Relaxed structures from a DFT study of Co at the Σ13 (431)[-111] symmetric tilt grain boundary in fcc Cu

They can include metastable forms and reference structures, such as a clean host or a free molecule. Learned potentials proposed many of the starting structures, and made any amorphous part.

A periodic cell (1 Co and 203 Cu atoms, net moment 1.9 μB), relaxed in r2SCAN with the first 30 atoms held:
204
Lattice="8.2576 5.2632 0 -2.0644 10.5264 0 0 0 24.3957" pbc="T T T"
Cu -0.011 1.46 0
Cu 4.099 2.841 0
Cu 1.796 4.2 0
Cu 4.048 5.269 0
Cu 2.053 6.723 0
Cu -0.03 8.105 0
Cu 6.164 8.105 0
Cu 3.86 9.463 0
Cu -0.081 10.531 0
Cu 6.112 10.532 0
Cu 4.118 11.986 0
Cu 5.925 14.727 0
Cu 0.014 5.767 1.167
Cu 6.208 5.767 1.167
Cu 2.079 11.029 1.167
Cu 2.089 2.034 1.319
Cu 4.154 7.297 1.319
Cu 6.218 12.56 1.319
Cu -0.046 3.351 1.593
Cu 2.018 8.614 1.593
Cu 4.084 13.877 1.593
Cu -0.046 3.351 22.803
Cu 2.018 8.614 22.803
Cu 4.084 13.877 22.803
Cu 2.089 2.034 23.076
Cu 4.154 7.297 23.076
Cu 6.218 12.56 23.076
Cu 0.014 5.767 23.229
Cu 6.208 5.767 23.229
Cu 2.079 11.029 23.229
Cu 4.132 4.706 2.213
Cu 0.003 9.97 2.214
Cu 6.196 9.97 2.214
Cu 0.051 0.905 2.393
Cu 2.116 6.168 2.392
Cu 4.18 11.431 2.392
Cu 0.013 7.604 2.752
Cu 6.206 7.604 2.752
Cu 2.077 12.867 2.752
Cu 2.032 3.761 3.07
Cu 4.096 9.024 3.07
Cu 6.161 14.287 3.071
Cu 0.019 5.154 3.515
Cu 6.212 5.154 3.514
Cu 2.084 10.417 3.515
Cu 2.086 1.343 3.803
Cu 4.15 6.605 3.803
Cu 6.214 11.868 3.804
Cu 0.002 2.735 4.136
Cu 2.067 7.998 4.137
Cu 4.131 13.262 4.136
Cu 4.119 4.141 4.565
Cu -0.009 9.404 4.566
Cu 6.184 9.403 4.566
Cu 0.016 0.311 4.862
Cu 2.08 5.575 4.863
Cu 4.144 10.837 4.862
Cu 0.014 6.992 5.213
Cu 6.207 6.991 5.212
Cu 2.079 12.254 5.212
Cu 2.058 3.142 5.568
Cu 4.123 8.404 5.568
Cu 6.188 13.668 5.569
Cu 0.002 4.549 5.935
Cu 6.195 4.549 5.933
Cu 2.066 9.812 5.936
Cu 4.135 5.987 6.261
Cu 6.2 11.249 6.262
Cu 0.007 11.25 6.26
Cu 0.012 2.131 6.625
Cu 2.078 7.394 6.627
Cu 4.143 12.656 6.623
Cu 4.122 3.543 6.983
Cu -0.006 8.807 6.985
Cu 6.186 8.807 6.985
Cu 2.058 4.962 7.331
Cu 4.122 10.224 7.332
Cu 6.189 15.489 7.329
Cu 0.018 6.394 7.634
Cu 6.211 6.394 7.635
Cu 2.082 11.657 7.634
Cu 2.067 2.538 8.054
Cu 4.133 7.799 8.057
Cu 6.197 13.062 8.059
Cu -0.014 3.933 8.391
Cu 2.051 9.196 8.393
Cu 4.118 14.456 8.386
Cu 4.122 5.379 8.683
Cu -0.007 10.647 8.682
Cu 6.184 10.645 8.683
Cu 0.038 1.513 9.124
Cu 2.105 6.774 9.124
Cu 4.168 12.038 9.125
Cu 4.12 2.932 9.441
Cu -0.006 8.195 9.442
Cu 6.184 8.192 9.443
Cu 2.019 4.369 9.8
Cu 4.084 9.63 9.802
Cu 6.155 14.895 9.797
Cu 0.007 5.831 9.992
Cu 6.202 5.821 9.995
Cu 2.073 11.095 9.996
Cu 2.111 1.922 10.592
Cu 4.177 7.184 10.595
Cu 6.243 12.449 10.602
Cu -0.024 3.249 10.868
Cu 2.038 8.505 10.872
Co 4.108 13.794 10.874
Cu 4.109 4.77 11.034
Cu -0.012 10.033 11.031
Cu 6.179 10.031 11.03
Cu 0.257 1.07 12.141
Cu 4.381 11.592 12.138
Cu 2.063 3.806 12.196
Cu 0.067 5.264 12.209
Cu 6.255 5.284 12.223
Cu 2.321 6.327 12.152
Cu 0.021 7.692 12.185
Cu 6.217 7.701 12.18
Cu 4.129 9.068 12.197
Cu 2.134 10.522 12.212
Cu 2.085 12.949 12.18
Cu 6.194 14.345 12.195
Cu 4.095 4.748 13.368
Cu -0.031 10.018 13.366
Cu 6.158 10.019 13.365
Cu -0.039 3.221 13.511
Cu 2.026 8.481 13.512
Cu 4.09 13.749 13.505
Cu 2.093 1.903 13.778
Cu 4.162 7.164 13.775
Cu 6.22 12.434 13.767
Cu -0.025 5.815 14.421
Cu 6.169 5.814 14.435
Cu 2.041 11.077 14.424
Cu 1.994 4.351 14.591
Cu 4.059 9.615 14.589
Cu 6.126 14.879 14.592
Cu -0.028 8.18 14.946
Cu 6.167 8.181 14.948
Cu 4.102 2.916 14.95
Cu 0.018 1.498 15.269
Cu 2.084 6.759 15.265
Cu 4.148 12.025 15.266
Cu 4.091 5.366 15.716
Cu -0.036 10.631 15.714
Cu 6.157 10.632 15.711
Cu -0.036 3.916 16.003
Cu 2.028 9.177 16.003
Cu 4.093 14.439 16.004
Cu 2.05 2.523 16.332
Cu 4.115 7.787 16.331
Cu 6.18 13.049 16.329
Cu -0.001 6.383 16.765
Cu 6.191 6.384 16.773
Cu 2.064 11.645 16.767
Cu 2.036 4.948 17.063
Cu 4.101 10.211 17.061
Cu 6.165 15.474 17.062
Cu 4.103 3.532 17.413
Cu -0.025 8.796 17.411
Cu 6.168 8.797 17.411
Cu -0.001 2.12 17.768
Cu 2.063 7.383 17.766
Cu 4.128 12.646 17.768
Cu 4.12 5.976 18.135
Cu -0.009 11.24 18.133
Cu 6.185 11.24 18.132
Cu -0.014 4.538 18.462
Cu 6.179 4.537 18.463
Cu 2.051 9.8 18.461
Cu 2.045 3.131 18.826
Cu 4.11 8.394 18.825
Cu 6.174 13.657 18.825
Cu 0.004 6.982 19.183
Cu 6.197 6.983 19.185
Cu 2.068 12.245 19.184
Cu 0.005 0.303 19.531
Cu 2.069 5.566 19.532
Cu 4.134 10.829 19.531
Cu 4.109 4.133 19.832
Cu -0.02 9.396 19.831
Cu 6.173 9.397 19.831
Cu -0.005 2.727 20.259
Cu 2.06 7.99 20.259
Cu 4.124 13.253 20.26
Cu 2.078 1.334 20.592
Cu 4.143 6.598 20.593
Cu 6.207 11.861 20.592
Cu 0.012 5.147 20.882
Cu 6.205 5.147 20.882
Cu 2.076 10.41 20.882
Cu 2.026 3.756 21.324
Cu 4.09 9.019 21.323
Cu 6.155 14.282 21.323
Cu 0.009 7.598 21.641
Cu 6.202 7.599 21.643
Cu 2.073 12.861 21.642
Cu 0.049 0.899 22.005
Cu 2.113 6.162 22.005
Cu 4.177 11.425 22.005
Cu 4.127 4.699 22.184
Cu -0.002 9.962 22.184
Cu 6.192 9.963 22.184

A periodic cell (1 Co and 203 Cu atoms, net moment 1.9 μB), relaxed in r2SCAN with the first 30 atoms held:
204
Lattice="8.2576 5.2632 0 -2.0644 10.5264 0 0 0 24.3957" pbc="T T T"
Cu -0.011 1.46 0
Cu 4.099 2.841 0
Cu 1.796 4.2 0
Cu 4.048 5.269 0
Cu 2.053 6.723 0
Cu -0.03 8.105 0
Cu 6.164 8.105 0
Cu 3.86 9.463 0
Cu -0.081 10.531 0
Cu 6.112 10.532 0
Cu 4.118 11.986 0
Cu 5.925 14.727 0
Cu 0.014 5.767 1.167
Cu 6.208 5.767 1.167
Cu 2.079 11.029 1.167
Cu 2.089 2.034 1.319
Cu 4.154 7.297 1.319
Cu 6.218 12.56 1.319
Cu -0.046 3.351 1.593
Cu 2.018 8.614 1.593
Cu 4.084 13.877 1.593
Cu -0.046 3.351 22.803
Cu 2.018 8.614 22.803
Cu 4.084 13.877 22.803
Cu 2.089 2.034 23.076
Cu 4.154 7.297 23.076
Cu 6.218 12.56 23.076
Cu 0.014 5.767 23.229
Cu 6.208 5.767 23.229
Cu 2.079 11.029 23.229
Cu 4.134 4.71 2.214
Cu 0.005 9.974 2.215
Cu 6.199 9.974 2.215
Cu 0.052 0.908 2.393
Cu 2.116 6.17 2.393
Cu 4.181 11.434 2.392
Cu 0.014 7.607 2.751
Cu 6.207 7.607 2.75
Cu 2.079 12.87 2.75
Cu 2.034 3.764 3.068
Cu 4.099 9.027 3.068
Cu 6.164 14.291 3.069
Cu 0.022 5.158 3.516
Cu 6.215 5.158 3.514
Cu 2.087 10.421 3.515
Cu 2.088 1.347 3.804
Cu 4.153 6.61 3.803
Cu 6.217 11.874 3.804
Cu 0.005 2.74 4.136
Cu 2.07 8.003 4.136
Cu 4.134 13.266 4.135
Cu 4.123 4.145 4.564
Cu -0.004 9.409 4.567
Cu 6.188 9.408 4.565
Cu 0.02 0.317 4.862
Cu 2.084 5.58 4.862
Cu 4.149 10.843 4.861
Cu 0.019 6.997 5.213
Cu 6.211 6.997 5.211
Cu 2.083 12.259 5.212
Cu 2.062 3.148 5.566
Cu 4.127 8.411 5.566
Cu 6.193 13.674 5.567
Cu 0.007 4.555 5.936
Cu 6.201 4.555 5.934
Cu 2.073 9.819 5.935
Cu 4.14 5.993 6.258
Cu 0.012 11.257 6.262
Cu 6.206 11.256 6.26
Cu 0.017 2.138 6.624
Cu 2.082 7.401 6.626
Cu 4.147 12.664 6.623
Cu 4.128 3.551 6.98
Cu 0.002 8.816 6.985
Cu 6.193 8.813 6.983
Cu 2.064 4.97 7.332
Cu 4.129 10.234 7.33
Cu 6.197 15.496 7.332
Cu 0.024 6.402 7.635
Cu 6.217 6.399 7.633
Cu 2.088 11.664 7.64
Cu 4.14 7.807 8.049
Cu 2.073 2.546 8.053
Cu 6.207 13.073 8.052
Cu -0.006 3.941 8.392
Cu 2.063 9.21 8.394
Cu 4.124 14.468 8.387
Cu 4.127 5.391 8.68
Cu 0.01 10.656 8.69
Cu 6.197 10.653 8.679
Cu 0.044 1.518 9.118
Cu 2.11 6.786 9.124
Cu 4.18 12.045 9.119
Cu 4.124 2.941 9.432
Cu 0.003 8.209 9.441
Cu 6.194 8.198 9.436
Cu 2.025 4.381 9.803
Cu 4.104 9.635 9.796
Cu 6.159 14.903 9.8
Cu 0.017 5.841 9.998
Cu 6.211 5.836 9.998
Co 2.097 11.102 10.04
Cu 2.108 1.933 10.581
Cu 4.185 7.19 10.584
Cu 6.253 12.456 10.583
Cu -0.025 3.251 10.868
Cu 2.046 8.527 10.867
Cu 4.107 13.784 10.856
Cu 4.12 4.774 11.029
Cu -0.009 10.044 11.04
Cu 6.189 10.034 11.028
Cu 0.256 1.065 12.13
Cu 2.319 6.326 12.098
Cu 4.365 11.58 12.051
Cu 2.078 12.939 12.143
Cu 2.064 3.806 12.195
Cu 0.068 5.262 12.215
Cu 6.264 5.256 12.216
Cu 0.02 7.688 12.168
Cu 6.214 7.684 12.174
Cu 4.129 9.063 12.192
Cu 6.192 14.332 12.193
Cu 2.129 10.509 12.261
Cu 4.091 4.738 13.362
Cu -0.045 10.007 13.374
Cu 6.149 10.008 13.361
Cu -0.044 3.213 13.507
Cu 2.016 8.452 13.514
Cu 4.077 13.721 13.494
Cu 2.093 1.896 13.768
Cu 4.149 7.154 13.767
Cu 6.207 12.416 13.757
Cu -0.035 5.804 14.426
Cu 6.159 5.806 14.424
Cu 2.023 11.07 14.457
Cu 1.988 4.342 14.589
Cu 4.044 9.606 14.586
Cu 6.108 14.864 14.586
Cu 4.095 2.91 14.949
Cu -0.041 8.168 14.947
Cu 6.156 8.173 14.943
Cu 0.011 1.488 15.259
Cu 2.073 6.747 15.274
Cu 4.138 12.017 15.269
Cu 4.084 5.361 15.711
Cu -0.052 10.62 15.719
Cu 6.145 10.623 15.709
Cu -0.044 3.905 16.001
Cu 2.017 9.164 16.006
Cu 4.084 14.432 15.999
Cu 2.043 2.514 16.329
Cu 4.107 7.779 16.328
Cu 6.17 13.041 16.328
Cu -0.01 6.374 16.768
Cu 6.185 6.377 16.765
Cu 2.055 11.643 16.781
Cu 2.029 4.938 17.063
Cu 4.092 10.204 17.061
Cu 6.155 15.466 17.061
Cu 4.097 3.529 17.412
Cu -0.034 8.787 17.413
Cu 6.161 8.79 17.409
Cu -0.007 2.112 17.764
Cu 2.056 7.375 17.769
Cu 4.122 12.642 17.768
Cu 4.114 5.971 18.132
Cu -0.016 11.232 18.136
Cu 6.178 11.233 18.131
Cu -0.02 4.53 18.461
Cu 6.173 4.533 18.461
Cu 2.044 9.793 18.463
Cu 2.04 3.124 18.825
Cu 4.105 8.389 18.824
Cu 6.168 13.652 18.825
Cu -0.002 6.975 19.184
Cu 6.192 6.978 19.182
Cu 2.063 12.242 19.189
Cu 0 0.298 19.531
Cu 2.065 5.56 19.531
Cu 4.128 10.825 19.53
Cu 4.104 4.13 19.832
Cu -0.025 9.39 19.833
Cu 6.168 9.392 19.83
Cu -0.008 2.722 20.258
Cu 2.056 7.985 20.259
Cu 4.12 13.25 20.26
Cu 2.075 1.329 20.594
Cu 4.14 6.594 20.592
Cu 6.204 11.856 20.592
Cu 0.008 5.142 20.882
Cu 6.202 5.144 20.882
Cu 2.073 10.406 20.883
Cu 2.024 3.752 21.322
Cu 4.088 9.016 21.322
Cu 6.152 14.279 21.322
Cu 0.007 7.595 21.641
Cu 6.201 7.596 21.64
Cu 2.072 12.86 21.643
Cu 0.047 0.896 22.005
Cu 2.112 6.159 22.005
Cu 4.176 11.423 22.005
Cu 4.125 4.697 22.185
Cu -0.005 9.958 22.186
Cu 6.189 9.959 22.185

A periodic cell (1 Co and 203 Cu atoms, net moment 2 μB), relaxed in r2SCAN with the first 30 atoms held:
204
Lattice="8.2576 5.2632 0 -2.0644 10.5264 0 0 0 24.3957" pbc="T T T"
Cu -0.011 1.46 0
Cu 4.099 2.841 0
Cu 1.796 4.2 0
Cu 4.048 5.269 0
Cu 2.053 6.723 0
Cu -0.03 8.105 0
Cu 6.164 8.105 0
Cu 3.86 9.463 0
Cu -0.081 10.531 0
Cu 6.112 10.532 0
Cu 4.118 11.986 0
Cu 5.925 14.727 0
Cu 0.014 5.767 1.167
Cu 6.208 5.767 1.167
Cu 2.079 11.029 1.167
Cu 2.089 2.034 1.319
Cu 4.154 7.297 1.319
Cu 6.218 12.56 1.319
Cu -0.046 3.351 1.593
Cu 2.018 8.614 1.593
Cu 4.084 13.877 1.593
Cu -0.046 3.351 22.803
Cu 2.018 8.614 22.803
Cu 4.084 13.877 22.803
Cu 2.089 2.034 23.076
Cu 4.154 7.297 23.076
Cu 6.218 12.56 23.076
Cu 0.014 5.767 23.229
Cu 6.208 5.767 23.229
Cu 2.079 11.029 23.229
Cu 4.13 4.704 2.213
Cu 0.001 9.967 2.213
Cu 6.194 9.968 2.213
Cu 0.05 0.903 2.393
Cu 2.114 6.166 2.392
Cu 4.178 11.429 2.392
Cu 0.011 7.602 2.752
Cu 6.204 7.602 2.752
Cu 2.075 12.865 2.752
Cu 2.03 3.759 3.072
Cu 4.094 9.022 3.071
Cu 6.158 14.285 3.072
Cu 0.015 5.151 3.515
Cu 6.209 5.152 3.515
Cu 2.08 10.414 3.514
Cu 2.082 1.339 3.804
Cu 4.146 6.602 3.803
Cu 6.211 11.866 3.804
Cu -0.001 2.732 4.137
Cu 2.063 7.995 4.137
Cu 4.127 13.259 4.136
Cu 4.114 4.137 4.565
Cu -0.015 9.4 4.566
Cu 6.179 9.401 4.565
Cu 0.01 0.308 4.864
Cu 2.074 5.571 4.864
Cu 4.139 10.834 4.863
Cu 0.008 6.988 5.213
Cu 6.202 6.989 5.212
Cu 2.073 12.251 5.211
Cu 2.052 3.137 5.57
Cu 4.117 8.4 5.569
Cu 6.182 13.664 5.57
Cu -0.005 4.544 5.936
Cu 6.189 4.545 5.935
Cu 2.059 9.808 5.935
Cu 4.128 5.983 6.261
Cu -0.001 11.245 6.262
Cu 6.192 11.246 6.263
Cu 0.005 2.126 6.628
Cu 2.069 7.39 6.627
Cu 4.135 12.654 6.624
Cu 4.115 3.539 6.983
Cu -0.014 8.803 6.986
Cu 6.178 8.803 6.985
Cu 2.049 4.956 7.332
Cu 4.112 10.219 7.332
Cu 6.179 15.482 7.335
Cu 0.008 6.389 7.633
Cu 6.201 6.389 7.632
Cu 2.072 11.653 7.632
Cu 2.059 2.532 8.059
Cu 4.123 7.796 8.058
Cu 6.19 13.058 8.059
Cu -0.023 3.925 8.394
Cu 2.041 9.191 8.396
Cu 4.107 14.452 8.393
Cu 4.109 5.375 8.681
Cu -0.019 10.64 8.686
Cu 6.171 10.638 8.684
Cu 0.03 1.502 9.126
Cu 2.091 6.768 9.122
Cu 4.157 12.033 9.114
Cu 4.11 2.929 9.44
Cu -0.019 8.188 9.447
Cu 6.177 8.184 9.44
Cu 2.009 4.363 9.805
Cu 4.072 9.628 9.809
Cu 6.139 14.884 9.809
Cu -0.007 5.823 9.988
Cu 6.189 5.819 9.988
Cu 2.062 11.095 9.99
Cu 2.103 1.916 10.6
Cu 4.169 7.169 10.585
Cu 6.226 12.432 10.604
Cu -0.031 3.231 10.875
Cu 2.035 8.492 10.874
Cu 4.09 13.746 10.879
Cu 4.107 4.76 11.032
Cu -0.014 10.025 11.033
Cu 6.172 10.012 11.031
Cu 0.264 1.056 12.178
Cu 2.059 3.808 12.198
Cu 6.268 5.245 12.201
Cu 0.064 5.259 12.203
Cu 2.326 6.323 12.176
Cu 0.024 7.685 12.189
Cu 6.223 7.668 12.192
Cu 4.141 9.03 12.194
Cu 2.166 10.514 12.198
Co 4.423 11.594 12.232
Cu 2.071 12.952 12.197
Cu 6.198 14.322 12.199
Cu 4.101 4.758 13.365
Cu -0.015 10.019 13.364
Cu 6.174 10.011 13.369
Cu -0.034 3.221 13.517
Cu 2.033 8.483 13.512
Cu 4.091 13.753 13.526
Cu 2.098 1.909 13.788
Cu 4.165 7.165 13.8
Cu 6.241 12.437 13.796
Cu -0.007 5.82 14.417
Cu 6.184 5.817 14.413
Cu 2.061 11.096 14.404
Cu 2.004 4.357 14.591
Cu 4.069 9.627 14.578
Cu 6.138 14.885 14.59
Cu 4.107 2.928 14.956
Cu -0.013 8.188 14.954
Cu 6.174 8.181 14.955
Cu 0.028 1.5 15.271
Cu 2.092 6.765 15.273
Cu 4.159 12.031 15.276
Cu 4.105 5.372 15.715
Cu -0.02 10.638 15.71
Cu 6.168 10.636 15.714
Cu -0.028 3.921 16.002
Cu 2.041 9.191 15.997
Cu 4.105 14.451 16.008
Cu 2.057 2.53 16.335
Cu 4.122 7.796 16.333
Cu 6.19 13.058 16.337
Cu 0.006 6.387 16.765
Cu 6.2 6.387 16.765
Cu 2.072 11.651 16.762
Cu 2.046 4.953 17.063
Cu 4.11 10.216 17.061
Cu 6.178 15.481 17.063
Cu 4.112 3.537 17.414
Cu -0.014 8.803 17.412
Cu 6.175 8.802 17.412
Cu 0.005 2.125 17.768
Cu 2.069 7.39 17.766
Cu 4.135 12.651 17.77
Cu 4.127 5.982 18.134
Cu -0.001 11.245 18.133
Cu 6.191 11.244 18.134
Cu -0.007 4.542 18.462
Cu 6.188 4.542 18.463
Cu 2.058 9.806 18.46
Cu 2.051 3.136 18.827
Cu 4.115 8.399 18.827
Cu 6.181 13.662 18.827
Cu 0.009 6.986 19.183
Cu 6.202 6.986 19.183
Cu 2.074 12.249 19.183
Cu 0.011 0.308 19.532
Cu 2.075 5.571 19.531
Cu 4.139 10.833 19.532
Cu 4.114 4.137 19.832
Cu -0.015 9.4 19.831
Cu 6.178 9.4 19.832
Cu -0.001 2.731 20.26
Cu 2.063 7.994 20.259
Cu 4.128 13.257 20.261
Cu 2.082 1.338 20.592
Cu 4.147 6.6 20.592
Cu 6.211 11.864 20.592
Cu 0.016 5.15 20.881
Cu 6.209 5.151 20.882
Cu 2.08 10.413 20.881
Cu 2.029 3.758 21.324
Cu 4.093 9.021 21.325
Cu 6.158 14.285 21.325
Cu 0.011 7.601 21.642
Cu 6.204 7.601 21.642
Cu 2.075 12.863 21.642
Cu 0.05 0.901 22.005
Cu 2.115 6.164 22.004
Cu 4.179 11.427 22.005
Cu 4.13 4.702 22.183
Cu 0.001 9.966 22.183
Cu 6.194 9.965 22.183

A periodic cell (1 Co and 204 Cu atoms, net moment 2 μB), relaxed in r2SCAN with the first 30 atoms held:
205
Lattice="8.2576 5.2632 0 -2.0644 10.5264 0 0 0 24.3957" pbc="T T T"
Cu -0.011 1.46 0
Cu 4.099 2.841 0
Cu 1.796 4.2 0
Cu 4.048 5.269 0
Cu 2.053 6.723 0
Cu -0.03 8.105 0
Cu 6.164 8.105 0
Cu 3.86 9.463 0
Cu -0.081 10.531 0
Cu 6.112 10.532 0
Cu 4.118 11.986 0
Cu 5.925 14.727 0
Cu 0.014 5.767 1.167
Cu 6.208 5.767 1.167
Cu 2.079 11.029 1.167
Cu 2.089 2.034 1.319
Cu 4.154 7.297 1.319
Cu 6.218 12.56 1.319
Cu -0.046 3.351 1.593
Cu 2.018 8.614 1.593
Cu 4.084 13.877 1.593
Cu -0.046 3.351 22.803
Cu 2.018 8.614 22.803
Cu 4.084 13.877 22.803
Cu 2.089 2.034 23.076
Cu 4.154 7.297 23.076
Cu 6.218 12.56 23.076
Cu 0.014 5.767 23.229
Cu 6.208 5.767 23.229
Cu 2.079 11.029 23.229
Cu 4.133 4.702 2.207
Cu 0.003 9.968 2.203
Cu 6.2 9.967 2.211
Cu 0.053 0.909 2.383
Cu 2.117 6.161 2.384
Cu 4.184 11.421 2.374
Cu 0.014 7.603 2.742
Cu 6.209 7.605 2.748
Cu 2.077 12.865 2.732
Cu 6.164 14.295 3.049
Cu 2.034 3.76 3.061
Cu 4.1 9.018 3.057
Cu 0.022 5.154 3.509
Cu 6.216 5.159 3.502
Cu 2.084 10.407 3.495
Cu 2.087 1.343 3.786
Cu 4.154 6.595 3.792
Cu 6.218 11.869 3.791
Cu 0.008 2.74 4.13
Cu 2.07 7.986 4.117
Cu 4.136 13.265 4.089
Cu -0.006 9.402 4.542
Cu 4.125 4.129 4.55
Cu 6.191 9.405 4.561
Cu 0.021 0.32 4.841
Cu 4.149 10.828 4.824
Cu 2.086 5.563 4.851
Cu 0.019 6.987 5.198
Cu 6.215 6.995 5.202
Cu 2.078 12.247 5.171
Cu 4.129 8.386 5.54
Cu 6.198 13.679 5.53
Cu 2.067 3.139 5.56
Cu 0.011 4.552 5.93
Cu 6.204 4.557 5.9
Cu 2.067 9.795 5.894
Cu 4.145 5.963 6.243
Cu 0.006 11.248 6.231
Cu 6.205 11.255 6.248
Cu 4.145 12.672 6.52
Cu 0.023 2.14 6.615
Cu 2.085 7.371 6.599
Cu 0.004 8.804 6.95
Cu 4.133 3.528 6.972
Cu 6.197 8.811 6.978
Cu 2.07 4.953 7.33
Cu 4.125 10.201 7.259
Cu 6.199 15.502 7.295
Cu 0.03 6.393 7.628
Cu 6.227 6.396 7.616
Cu 2.066 11.639 7.568
Cu 4.149 7.755 8.008
Cu 6.222 13.088 8
Cu 2.08 2.529 8.051
Cu 6.198 3.963 8.33
Cu 2.059 9.161 8.331
Cu -0.003 3.937 8.389
Cu 4.134 5.363 8.676
Cu -0.014 10.632 8.651
Cu 6.183 10.659 8.671
Cu 4.144 12.087 8.87
Cu 0.053 1.516 9.111
Cu 2.133 6.767 9.127
Cu 4.138 2.909 9.44
Cu 0.027 8.198 9.41
Cu 6.207 8.185 9.427
Cu 4.105 9.53 9.681
Cu 2.036 4.351 9.8
Cu 6.167 14.907 9.767
Cu 2.044 11.029 9.913
Cu 0.032 5.831 9.99
Cu 6.213 5.831 9.978
Cu 6.287 12.489 10.517
Cu 2.136 1.9 10.603
Cu 4.201 7.188 10.621
Cu 4.139 13.849 10.788
Cu -0.007 3.234 10.869
Cu 2.054 8.514 10.868
Cu 4.118 4.776 11.027
Cu -0.036 10.01 11.022
Cu 6.209 10.028 11.018
Cu 4.143 11.455 11.093
Cu 0.269 1.064 12.162
Cu 2.091 3.793 12.196
Cu 0.094 5.25 12.207
Cu 6.256 5.284 12.206
Cu 2.333 6.336 12.162
Cu 0.031 7.684 12.182
Cu 6.229 7.713 12.182
Cu 4.133 9.135 12.195
Cu 2.052 10.564 12.201
Co 2.147 12.983 12.187
Cu 6.186 14.332 12.197
Cu 4.142 11.434 13.317
Cu 4.109 4.761 13.37
Cu -0.042 9.996 13.373
Cu 6.208 10.009 13.383
Cu -0.012 3.212 13.517
Cu 2.048 8.495 13.514
Cu 4.135 13.832 13.602
Cu 2.13 1.884 13.773
Cu 4.196 7.172 13.751
Cu 6.29 12.477 13.863
Cu 0.022 5.819 14.42
Cu 6.2 5.814 14.431
Cu 2.038 11.015 14.488
Cu 2.026 4.335 14.594
Cu 6.159 14.892 14.628
Cu 4.096 9.506 14.713
Cu 4.13 2.895 14.952
Cu 0.024 8.187 14.985
Cu 6.201 8.168 14.968
Cu 0.048 1.502 15.281
Cu 2.13 6.756 15.264
Cu 4.137 12.077 15.531
Cu 4.123 5.349 15.719
Cu -0.022 10.621 15.742
Cu 6.171 10.647 15.724
Cu -0.013 3.923 16.006
Cu 6.19 3.95 16.068
Cu 2.053 9.148 16.065
Cu 2.074 2.517 16.339
Cu 4.144 7.74 16.387
Cu 6.217 13.076 16.392
Cu 0.024 6.382 16.772
Cu 6.221 6.384 16.783
Cu 2.059 11.628 16.828
Cu 2.062 4.942 17.065
Cu 4.118 10.188 17.136
Cu 6.192 15.491 17.1
Cu 4.126 3.518 17.424
Cu -0.002 8.796 17.447
Cu 6.191 8.801 17.419
Cu 0.019 2.13 17.778
Cu 2.081 7.362 17.796
Cu 4.141 12.663 17.878
Cu 6.2 11.246 18.148
Cu 4.141 5.952 18.152
Cu 0.001 11.24 18.163
Cu 0.005 4.542 18.466
Cu 6.199 4.548 18.498
Cu 2.062 9.786 18.503
Cu 2.062 3.13 18.834
Cu 4.126 8.376 18.857
Cu 6.194 13.67 18.865
Cu 0.016 6.98 19.197
Cu 6.212 6.987 19.193
Cu 2.074 12.238 19.223
Cu 2.083 5.556 19.543
Cu 0.018 0.313 19.555
Cu 4.146 10.821 19.571
Cu 4.122 4.122 19.846
Cu 6.188 9.398 19.837
Cu -0.009 9.396 19.855
Cu 0.006 2.733 20.267
Cu 2.068 7.979 20.279
Cu 4.134 13.258 20.307
Cu 2.085 1.336 20.61
Cu 4.152 6.588 20.604
Cu 6.216 11.863 20.605
Cu 0.02 5.148 20.887
Cu 6.214 5.153 20.895
Cu 2.082 10.402 20.902
Cu 2.032 3.756 21.332
Cu 4.099 9.013 21.338
Cu 6.162 14.29 21.346
Cu 6.208 7.6 21.646
Cu 0.013 7.599 21.652
Cu 2.076 12.86 21.662
Cu 0.052 0.904 22.014
Cu 2.117 6.156 22.014
Cu 4.183 11.417 22.022
Cu 4.131 4.697 22.19
Cu 0 9.963 22.194
Cu 6.198 9.962 22.186
